Relaxed point defects in BaSe (P63/mmc)

Each is one defect in a periodic cell, named by the atoms that it adds and removes. Nearby atoms may have rearranged, and its site needn't be the most stable one. Unless it was free, the lattice is the bulk crystal's, which may come from another functional.

K in place of one Ba atom (Ba23KSe24, charge +1), relaxed in r2SCAN:
48
Lattice="9.2007 0 -8.0709 -4.6003 7.968 -8.0709 4.6003 7.968 8.0709" pbc="T T T"
Ba 4.343 7.812 -11.909
Se 2.276 9.377 -10.061
Se 4.597 5.225 -10.029
Se 6.85 9.245 -10.023
Ba 0.016 8.09 -8.153
Ba 6.846 3.954 -8.129
Ba 9.177 7.924 -8.053
Ba 6.925 11.962 -8.065
Ba 4.587 7.962 -8.011
Ba 2.383 12.004 -8.038
Se 10.019 1.864 -6.087
Se 4.668 2.663 -6.063
Se 6.903 6.535 -6.059
Se 2.186 6.65 -6.055
Se -2.566 7.741 -6.08
Se 4.638 10.58 -6.053
Se 0.135 10.696 -6.071
Se 9.229 10.659 -6.059
Se 6.822 14.539 -5.988
Ba 2.252 3.988 -4.064
Ba 2.366 11.992 -4.068
Ba 9.17 7.931 -4.048
Ba 4.573 7.968 -4.027
Ba 0.034 8.091 -3.968
Ba -2.189 11.91 -3.984
Ba 6.864 11.894 -4.017
Ba 11.471 11.851 -4.003
Ba 6.787 4.028 -3.946
Se 2.303 1.368 -2.113
Se 9.227 5.292 -2.07
Se 11.395 9.338 -2.101
Se 0.046 13.163 -2.077
Se -0.031 5.305 -2.031
Se 4.614 5.332 -2.027
Se 2.316 9.304 -1.989
Se 6.859 9.252 -1.994
Se 4.606 13.309 -1.963
K 13.554 7.813 -0.229
Ba 2.409 3.954 -0.085
Ba 2.266 11.881 -0.091
Ba 9.229 7.951 -0.005
Ba 6.854 11.93 0.017
Ba 4.586 7.953 0.057
Se 2.246 6.54 2.021
Se 6.883 6.684 2.02
Se 4.525 10.667 2.023
Ba 9.148 7.975 4.016
Ba 4.588 7.939 4.115

K in place of one Ba atom (Ba23KSe24, charge +2, atomic moments summing to 0.6 μB), relaxed in r2SCAN:
48
Lattice="9.2007 0 -8.0709 -4.6003 7.968 -8.0709 4.6003 7.968 8.0709" pbc="T T T"
Ba 4.358 7.822 -11.904
Se 2.271 9.373 -10.063
Se 4.592 5.229 -10.029
Se 6.85 9.246 -10.023
Ba 0.024 8.073 -8.151
Ba 6.844 3.955 -8.128
Ba 9.181 7.925 -8.051
Ba 2.383 12.007 -8.053
Ba 6.921 11.954 -8.066
Ba 4.583 7.958 -8.008
Se 10.036 1.865 -6.096
Se 4.657 2.664 -6.063
Se 6.909 6.534 -6.061
Se 2.194 6.656 -6.055
Se -2.553 7.739 -6.083
Se 4.628 10.59 -6.054
Se 0.127 10.691 -6.07
Se 9.221 10.657 -6.06
Se 6.816 14.541 -5.984
Ba 2.251 3.999 -4.072
Ba 9.167 7.932 -4.053
Ba 2.375 11.988 -4.054
Ba 6.784 4.027 -3.952
Ba 4.574 7.965 -4.026
Ba 0.041 8.078 -3.959
Ba -2.199 11.915 -3.984
Ba 6.868 11.886 -4.009
Ba 11.468 11.854 -4.005
Se 2.308 1.37 -2.116
Se 9.224 5.293 -2.066
Se 11.399 9.333 -2.1
Se 0.041 13.163 -2.075
Se -0.035 5.301 -2.03
Se 4.614 5.334 -2.028
Se 2.32 9.301 -1.987
Se 6.865 9.252 -1.993
Se 4.601 13.308 -1.971
K 13.551 7.808 -0.223
Ba 2.402 3.973 -0.09
Ba 2.266 11.879 -0.083
Ba 9.217 7.959 -0.012
Ba 6.853 11.929 0.02
Ba 4.585 7.957 0.053
Se 2.257 6.547 2.024
Se 6.889 6.668 2.022
Se 4.523 10.669 2.025
Ba 9.151 7.98 4.017
Ba 4.58 7.937 4.109

K in place of one Ba atom (Ba47KSe48, charge -1), relaxed in r2SCAN:
96
Lattice="13.801 7.968 0 0 15.9361 0 0 0 16.1418" pbc="T T T"
K 0.001 0.002 -0.001
Ba 2.269 3.932 0
Ba 6.901 3.984 0
Ba 0 7.968 0
Ba 4.601 7.968 0
Ba 9.263 7.967 0
Ba 11.531 11.899 0
Ba 2.271 12.007 0
Ba 6.901 11.952 0
Ba 4.539 15.938 0
Ba 9.201 15.937 0
Ba 11.533 19.973 0
Se 4.605 2.66 2.02
Se 2.302 6.642 2.019
Se 6.899 6.64 2.019
Se 0.001 10.618 2.02
Se 4.601 10.622 2.018
Se 9.196 10.627 2.02
Se 6.903 14.61 2.018
Se 11.499 14.61 2.018
Se 9.201 18.59 2.018
Se 0 2.724 2.066
Se 11.443 6.606 2.066
Se 2.359 14.575 2.066
Ba 0 0 3.917
Ba 2.299 3.98 4.036
Ba 6.9 3.984 4.032
Ba 0.001 7.968 4.032
Ba 4.601 7.968 4.029
Ba 9.205 7.969 4.036
Ba 11.501 11.948 4.035
Ba 2.298 11.955 4.036
Ba 6.901 11.952 4.032
Ba 4.597 15.939 4.036
Ba 9.201 15.936 4.03
Ba 11.505 19.922 4.035
Se 2.296 1.326 6.053
Se 0 5.319 6.063
Se 4.605 5.318 6.059
Se 9.195 5.308 6.062
Se 2.303 9.289 6.059
Se 6.894 9.297 6.058
Se 11.505 9.293 6.053
Se 0.001 13.285 6.053
Se 4.607 13.277 6.062
Se 9.196 13.286 6.059
Se 6.909 17.266 6.059
Se 11.499 17.257 6.059
Ba 0 0 8.071
Ba 2.296 3.978 8.071
Ba 6.901 3.984 8.071
Ba 0 7.968 8.071
Ba 4.601 7.968 8.071
Ba 9.208 7.968 8.071
Ba 11.504 11.946 8.071
Ba 2.297 11.958 8.071
Ba 6.901 11.952 8.071
Ba 4.593 15.936 8.071
Ba 9.201 15.936 8.07
Ba 11.505 19.926 8.071
Se -0.001 2.651 10.089
Se 4.606 2.66 10.08
Se 2.303 6.648 10.083
Se 6.893 6.639 10.083
Se 11.506 6.642 10.089
Se 0.001 10.617 10.079
Se 4.606 10.618 10.083
Se 9.195 10.627 10.08
Se 2.296 14.611 10.089
Se 6.908 14.607 10.083
Se 11.498 14.615 10.083
Se 9.196 18.587 10.083
Ba 2.296 3.982 12.106
Ba 6.901 3.985 12.11
Ba 0 7.968 12.11
Ba 4.601 7.968 12.112
Ba 9.205 7.966 12.106
Ba 11.504 11.95 12.106
Ba 2.3 11.957 12.107
Ba 6.9 11.952 12.11
Ba 4.596 15.935 12.106
Ba 9.2 15.936 12.113
Ba 11.502 19.924 12.106
Ba 0 0 12.224
Se 2.358 1.363 14.076
Se -0.001 5.318 14.122
Se 4.6 5.315 14.124
Se 9.196 5.309 14.122
Se 2.303 9.295 14.124
Se 6.899 9.295 14.124
Se 11.443 9.329 14.075
Se 0.001 13.213 14.075
Se 4.606 13.278 14.122
Se 9.2 13.282 14.123
Se 6.902 17.264 14.123
Se 11.5 17.263 14.123
